Hexagonal ZrTaAl from first principles

ZrTaAl was modelled from TiTaAl (P63/mmc; itself a constructed crystal) by replacing Ti by Zr.

r2SCAN: meta-GGA DFT (VASP), gave the structure
HSE06: hybrid DFT (VASP), at the r2SCAN geometry
PBEsol: plane-wave DFT (VASP), relaxed for itself
RPA@r2SCAN: random-phase approximation (VASP), at the r2SCAN geometry

Computing times, on virtual CPUs of a shared Intel Xeon server
Method | k-points | One run
r2SCAN (VASP) | 9×9×7 | 2.6 min on 1 CPU
PBEsol (VASP) | 9×9×7 | 62 s on 1 CPU
mBEEF (VASP) | 9×9×7 | 3.2 min on 1 CPU
HSE06 (VASP) | 8×8×6 | 9.2 min on 16 CPUs
RPA@r2SCAN (VASP) | n/a | 68 min on 16 CPUs
One run is the wall time to compute the 6-atom cell from scratch, at fixed geometry with those k-points, plus any analysis of its bands, orbitals and charges, which differs between methods. HSE06 (VASP) takes its exact exchange from every second k-point along each axis. The RPA's time for a cell covers about twenty starts of its program, on the primitive cell and several k-meshes, which count as one run.

The RPA's numerical error is about 5 meV per atom in a crystal with a clear gap and 15 in one without, or at times three times that, so it doesn't resolve smaller differences. HSE06 tends to make a metal's bands too wide and its moments too large, so a GGA is often nearer to measurement. The density of states is a broadened average over interpolated bands, and can be 20% or more from the value at the Fermi level itself.

The crystal is hexagonal (P63/mmc). Its primitive cell in extended XYZ format, in Å:
6
Lattice="4.7913 0 0 -2.3956 4.1494 0 0 0 5.6152" pbc="T T T"
Al 0 2.766 4.211
Al 2.396 1.383 1.404
Zr 0 2.766 1.404
Zr 2.396 1.383 4.211
Ta 0 0 0
Ta 0 0 2.808

Property | r2SCAN | HSE06 | PBEsol | RPA@r2SCAN
Formation energy (eV/atom) | −0.307 | n/a | −0.265 | −0.283
Volume per atom (Å³) | 18.61 | n/a | 18.20 | n/a
Bulk modulus (GPa) | 144 | n/a | 146 | n/a
Density of states at E_F (states/eV per atom) | 0.36 | 0.24 | 0.41 | n/a
Shear modulus (GPa) | 76 | n/a | 74 | n/a
Debye temperature from elasticity (K) | 367 | n/a | 360 | n/a

It has no band gap in r2SCAN, and the states at the Fermi level are mainly Ta d and Zr d. It has none in HSE06 either. The force field EAM disagrees on the shear modulus, giving 22 GPa. The machine-learned potential PET-OMAD-S disagrees on the shear modulus, giving 52 GPa.

At 0 K, PBEsol finds no imaginary vibration at the zone centre.